Relaxed structures: RbCa4AsO3

A uniaxial stress strained RbCa4AsO3 along [0001]. Positive strain is tensile. Indices refer to the conventional cell of the ordered crystal (P-6m2). The atoms and the rest of the lattice relaxed, so that the only stress is the imposed one.

RbCa4AsO3 (P-6m2), relaxed in PBE (VASP):
{"group": "P-6m2", "cell": {"a": 7.429, "c": 4.716}, "sites": [["As", "1f", "2/3", "1/3", 0.5], ["Ca", "1c", "1/3", "2/3", 0], ["Ca", "3j", 0.3592, 0.1796, 0], ["O", "3j", 0.1591, 0.3183, 0], ["Rb", "1b", 0, 0, 0.5]]}

RbCa4AsO3 (P-6m2), -1.6% uniaxial strain along [0001], relaxed in PBE (VASP):
{"group": "P-6m2", "cell": {"a": 7.441, "c": 4.64}, "sites": [["As", "1f", "2/3", "1/3", 0.5], ["Ca", "1c", "1/3", "2/3", 0], ["Ca", "3j", 0.3594, 0.1797, 0], ["O", "3j", 0.1592, 0.3184, 0], ["Rb", "1b", 0, 0, 0.5]]}

RbCa4AsO3 (P-6m2), -1.6% uniaxial strain along [0001], relaxed in r2SCAN (VASP):
{"group": "P-6m2", "cell": {"a": 7.421, "c": 4.557}, "sites": [["As", "1f", "2/3", "1/3", 0.5], ["Ca", "1c", "1/3", "2/3", 0], ["Ca", "3j", 0.3601, 0.18, 0], ["O", "3j", 0.1589, 0.3178, 0], ["Rb", "1b", 0, 0, 0.5]]}

RbCa4AsO3 (P-6m2), -0.8% uniaxial strain along [0001], relaxed in PBE (VASP):
{"group": "P-6m2", "cell": {"a": 7.435, "c": 4.678}, "sites": [["As", "1f", "2/3", "1/3", 0.5], ["Ca", "1c", "1/3", "2/3", 0], ["Ca", "3j", 0.3593, 0.1796, 0], ["O", "3j", 0.1592, 0.3183, 0], ["Rb", "1b", 0, 0, 0.5]]}

RbCa4AsO3 (P-6m2), -0.8% uniaxial strain along [0001], relaxed in r2SCAN (VASP):
{"group": "P-6m2", "cell": {"a": 7.414, "c": 4.594}, "sites": [["As", "1f", "2/3", "1/3", 0.5], ["Ca", "1c", "1/3", "2/3", 0], ["Ca", "3j", 0.3601, 0.18, 0], ["O", "3j", 0.1588, 0.3177, 0], ["Rb", "1b", 0, 0, 0.5]]}

RbCa4AsO3 (P-6m2), +0.8% uniaxial strain along [0001], relaxed in PBE (VASP):
{"group": "P-6m2", "cell": {"a": 7.424, "c": 4.754}, "sites": [["As", "1f", "2/3", "1/3", 0.5], ["Ca", "1c", "1/3", "2/3", 0], ["Ca", "3j", 0.359, 0.1795, 0], ["O", "3j", 0.1591, 0.3182, 0], ["Rb", "1b", 0, 0, 0.5]]}

RbCa4AsO3 (P-6m2), +0.8% uniaxial strain along [0001], relaxed in r2SCAN (VASP):
{"group": "P-6m2", "cell": {"a": 7.402, "c": 4.668}, "sites": [["As", "1f", "2/3", "1/3", 0.5], ["Ca", "1c", "1/3", "2/3", 0], ["Ca", "3j", 0.3601, 0.18, 0], ["O", "3j", 0.1587, 0.3174, 0], ["Rb", "1b", 0, 0, 0.5]]}

RbCa4AsO3 (P-6m2), +1.6% uniaxial strain along [0001], relaxed in PBE (VASP):
{"group": "P-6m2", "cell": {"a": 7.418, "c": 4.791}, "sites": [["As", "1f", "2/3", "1/3", 0.5], ["Ca", "1c", "1/3", "2/3", 0], ["Ca", "3j", 0.3589, 0.1794, 0], ["O", "3j", 0.1591, 0.3182, 0], ["Rb", "1b", 0, 0, 0.5]]}

RbCa4AsO3 (P-6m2), +1.6% uniaxial strain along [0001], relaxed in r2SCAN (VASP):
{"group": "P-6m2", "cell": {"a": 7.396, "c": 4.705}, "sites": [["As", "1f", "2/3", "1/3", 0.5], ["Ca", "1c", "1/3", "2/3", 0], ["Ca", "3j", 0.36, 0.18, 0], ["O", "3j", 0.1587, 0.3174, 0], ["Rb", "1b", 0, 0, 0.5]]}

RbCa4AsO3 (P-6m2), +1.6% uniaxial strain along [0001], other dimensions held, relaxed in PBE (VASP):
{"group": "P-6m2", "cell": {"a": 7.429, "c": 4.791}, "sites": [["As", "1f", "2/3", "1/3", 0.5], ["Ca", "1c", "1/3", "2/3", 0], ["Ca", "3j", 0.3587, 0.1793, 0], ["O", "3j", 0.1591, 0.3182, 0], ["Rb", "1b", 0, 0, 0.5]]}

RbCa4AsO3 (P-6m2), +1.6% uniaxial strain along [0001], other dimensions held, relaxed in r2SCAN (VASP):
{"group": "P-6m2", "cell": {"a": 7.408, "c": 4.705}, "sites": [["As", "1f", "2/3", "1/3", 0.5], ["Ca", "1c", "1/3", "2/3", 0], ["Ca", "3j", 0.3598, 0.1799, 0], ["O", "3j", 0.1587, 0.3174, 0], ["Rb", "1b", 0, 0, 0.5]]}
